Relaxed point defects in Fe6Ge2Si (P-62m)

Each is one defect in a periodic cell, named by the atoms that it adds and removes. Nearby atoms may have rearranged, and its site needn't be the most stable one. Unless it was free, the lattice is the bulk crystal's, which may come from another functional.

One Fe vacancy (Fe53Ge18Si9, net moment 116.6 μB), relaxed in r2SCAN:
80
Lattice="9.6693 5.5826 0 -9.6693 5.5826 0 12.8924 22.3304 9.1188" pbc="T T T"
Ge -6.53 3.84 0
Fe -4.101 4.12 0.002
Fe -4.101 7.046 0.002
Ge -6.53 7.325 0
Si 0.18 11.165 1.364
Fe 0.753 5.583 1.509
Si 3.235 5.583 1.501
Fe -2.001 7.741 1.515
Fe 4.431 7.767 1.496
Fe -5.238 8.981 1.496
Fe 1.258 8.977 1.538
Fe 7.668 9.007 1.515
Fe -2.406 11.165 1.502
Si 6.463 11.165 1.515
Fe 1.258 13.353 1.538
Fe 4.001 11.165 1.554
Ge 3.2 9.317 3.046
Fe 5.592 9.705 3.041
Fe 1.677 11.165 3.049
Fe 8.132 11.165 3.047
Fe -0.822 12.593 2.962
Fe 5.592 12.626 3.041
Fe 12.041 12.622 3.023
Ge -3.226 13.015 3.012
Ge 3.2 13.014 3.046
Ge 9.652 13.02 3.041
Ge -0.017 14.893 3.041
Ge 6.443 14.898 3.012
Fe 2.371 15.291 3.023
Fe 8.847 15.32 2.962
Fe 4.902 16.748 3.042
Fe 4.449 14.591 4.544
Fe 7.192 16.748 4.53
Si 9.659 16.748 4.54
Fe 4.449 18.905 4.544
Fe 7.675 13.334 4.559
Fe 10.879 14.58 4.568
Fe 0.751 16.748 4.57
Si 3.211 16.748 4.564
Fe 13.632 16.748 4.57
Fe 10.879 18.916 4.568
Fe 7.675 20.162 4.559
Si 6.448 22.33 4.564
Fe 8.816 15.291 6.074
Fe 11.346 16.748 6.068
Fe 8.816 18.205 6.074
Ge 6.429 18.591 6.063
Ge 12.871 18.61 6.082
Ge 3.201 20.469 6.082
Ge 9.665 20.482 6.099
Ge 16.098 20.487 6.063
Fe 5.593 20.866 6.093
Fe 12.069 20.905 6.146
Fe 8.136 22.33 6.073
Fe 14.568 22.33 6.06
Fe 5.593 23.794 6.093
Fe 12.069 23.755 6.146
Ge 9.665 24.179 6.099
Fe 10.885 18.905 7.602
Si 6.462 22.33 7.606
Fe 10.489 22.33 7.61
Fe 16.89 22.33 7.561
Fe 7.654 24.519 7.618
Fe 14.159 24.515 7.575
Fe 4.489 25.728 7.575
Fe 17.323 25.724 7.618
Fe 10.885 25.755 7.602
Si 9.681 27.913 7.606
Fe 13.645 27.913 7.608
Si 13.07 22.33 7.746
Fe 12.024 23.8 9.115
Ge 12.882 26.034 9.115
Ge 19.325 26.059 9.117
Fe 15.274 26.42 9.112
Fe 11.371 27.913 9.117
Fe 17.809 27.913 9.115
Fe 15.274 29.406 9.112
Ge 12.882 29.792 9.115
Ge 19.325 29.767 9.117
Fe 12.024 32.026 9.115

One Ge vacancy (Fe54Ge17Si9, net moment 121.6 μB), relaxed in r2SCAN:
80
Lattice="9.6693 5.5826 0 -9.6693 5.5826 0 12.8924 22.3304 9.1188" pbc="T T T"
Fe -0.747 1.697 0.001
Ge 3.23 1.866 0.001
Fe -4.078 4.104 0.001
Fe 2.126 4.087 0.001
Fe -1.38 5.381 0.001
Fe -7.962 5.582 0.001
Fe 4.926 5.581 -0.001
Fe -4.073 7.059 -0.001
Fe 2.37 7.062 0.001
Ge -0.008 7.447 0.001
Ge 6.447 7.435 0.001
Ge -3.223 9.304 0.001
Fe -0.853 9.691 -0.001
Fe 0.729 5.64 1.498
Si 3.2 5.56 1.481
Fe -1.963 7.705 1.521
Fe 4.446 7.729 1.522
Fe -5.238 9.013 1.521
Fe 1.247 9.033 1.522
Fe 7.643 8.976 1.498
Fe -2.468 11.195 1.521
Si -0.008 11.196 1.481
Fe 3.976 11.151 1.522
Si 6.477 11.156 1.481
Fe 1.297 13.296 1.498
Ge 0 14.887 2.887
Ge 3.223 9.304 3.049
Fe 5.602 9.712 3.035
Fe 1.68 11.161 3.035
Fe 8.139 11.165 3.032
Fe -0.846 12.631 3.032
Fe 5.613 12.616 3.02
Fe 12.056 12.623 3.035
Ge 6.446 14.887 3.026
Fe 2.377 15.282 3.032
Fe 8.829 15.3 3.02
Fe 4.896 16.744 3.02
Ge -3.239 13.026 3.057
Ge 3.231 13.012 3.057
Ge 9.677 13.04 3.057
Fe 0.721 16.714 4.54
Fe 10.891 18.931 4.54
Fe 7.726 20.181 4.54
Fe 7.679 13.31 4.556
Fe 4.464 14.608 4.556
Fe 10.952 14.617 4.585
Si 3.213 16.748 4.56
Fe 7.196 16.743 4.556
Fe 13.629 16.702 4.585
Si 9.675 16.757 4.56
Fe 4.427 18.924 4.585
Si 6.451 22.321 4.56
Fe 8.827 15.297 6.08
Fe 11.36 16.746 6.087
Fe 8.835 18.204 6.104
Ge 6.45 18.608 6.062
Ge 12.891 18.612 6.062
Ge 9.669 20.469 6.087
Ge 16.116 20.469 6.072
Fe 5.6 20.867 6.087
Fe 12.049 20.879 6.104
Fe 8.125 22.325 6.104
Fe 14.57 22.326 6.08
Fe 5.611 23.785 6.08
Fe 12.048 23.795 6.087
Ge 9.667 24.189 6.062
Ge 3.223 20.469 6.241
Fe 10.927 18.874 7.595
Si 6.423 22.308 7.638
Fe 16.868 22.324 7.597
Fe 10.422 22.356 7.595
Si 12.885 22.362 7.638
Fe 7.676 24.473 7.597
Fe 14.188 24.459 7.625
Fe 10.865 25.727 7.625
Fe 4.464 25.777 7.597
Fe 17.328 25.761 7.595
Si 9.7 27.904 7.638
Fe 13.624 27.971 7.625
Ge 6.446 26.052 9.115

One Si vacancy (Fe54Ge18Si8, net moment 122.1 μB), relaxed in r2SCAN:
80
Lattice="9.6693 5.5826 0 -9.6693 5.5826 0 12.8924 22.3304 9.1188" pbc="T T T"
Ge -3.179 1.853 -0.001
Ge -0.015 3.68 -0.001
Ge -6.474 3.756 -0.001
Fe -4.072 4.113 0.001
Fe -1.526 5.583 0.001
Fe -4.072 7.052 0.001
Ge -6.474 7.409 -0.001
Ge -0.015 7.485 -0.001
Ge -3.179 9.312 -0.001
Fe -0.768 1.331 0.224
Fe -8.132 5.583 0.224
Fe -0.768 9.834 0.224
Fe 0.725 5.583 1.517
Si 3.223 5.583 1.512
Fe -1.988 7.721 1.519
Fe 4.472 7.746 1.517
Fe -5.197 9.002 1.517
Fe 1.243 9.013 1.519
Fe 7.681 9.026 1.519
Fe -2.485 11.165 1.519
Fe 3.976 11.165 1.519
Si 6.446 11.165 1.526
Fe 1.243 13.317 1.519
Fe -0.777 9.819 2.816
Fe 1.554 11.165 2.816
Fe -0.777 12.511 2.816
Ge 3.2 9.332 3.035
Fe 12.047 12.629 3.036
Ge -3.187 13.02 3.035
Ge 3.2 12.998 3.035
Ge 9.656 13.06 3.035
Ge -0.013 14.853 3.035
Ge 6.482 14.893 3.035
Fe 2.378 15.284 3.036
Fe 4.913 16.748 3.036
Fe 5.598 9.697 3.053
Fe 8.142 11.165 3.053
Fe 5.598 12.634 3.053
Fe 4.465 14.596 4.545
Fe 10.9 14.617 4.54
Fe 0.739 16.748 4.545
Si 3.223 16.748 4.547
Fe 7.209 16.748 4.54
Si 9.669 16.748 4.511
Fe 4.465 18.899 4.545
Fe 10.9 18.879 4.54
Fe 7.676 13.296 4.578
Fe 13.656 16.748 4.578
Fe 7.676 20.2 4.578
Si 6.446 22.33 4.574
Fe 8.832 15.297 6.05
Fe 11.344 16.748 6.05
Fe 8.832 18.198 6.05
Ge 6.446 18.599 6.076
Ge 12.884 18.614 6.076
Ge 3.215 20.464 6.076
Ge 9.678 20.465 6.076
Ge 16.115 20.479 6.076
Fe 5.599 20.862 6.096
Fe 12.056 20.881 6.088
Fe 8.141 22.33 6.096
Fe 14.566 22.33 6.088
Fe 5.599 23.798 6.096
Fe 12.056 23.78 6.088
Ge 9.678 24.196 6.076
Fe 10.894 18.869 7.58
Si 6.446 22.33 7.608
Fe 10.429 22.33 7.599
Si 12.892 22.33 7.628
Fe 16.889 22.33 7.58
Fe 7.692 24.488 7.616
Fe 14.124 24.464 7.599
Fe 4.455 25.78 7.599
Fe 10.894 25.791 7.58
Fe 17.361 25.756 7.616
Si 9.669 27.913 7.6
Fe 13.625 27.913 7.616
Fe 15.268 26.445 9.111
Fe 17.811 27.913 9.111
Fe 15.268 29.381 9.111
